Relaxed crystal structures

BeSiP2 (C222), relaxed in r2SCAN:
{"group": "C222", "cell": {"a": 5.121, "b": 15.296, "c": 5.112}, "sites": [["Be", "2a", 0, 0, 0], ["Be", "4h", 0, 0.1675, 0.5], ["Si", "2c", 0.5, 0, 0.5], ["Si", "4g", 0, 0.3339, 0], ["P", "8l", 0.2352, 0.0835, 0.2523], ["P", "4k", 0.25, 0.25, 0.7382]]}
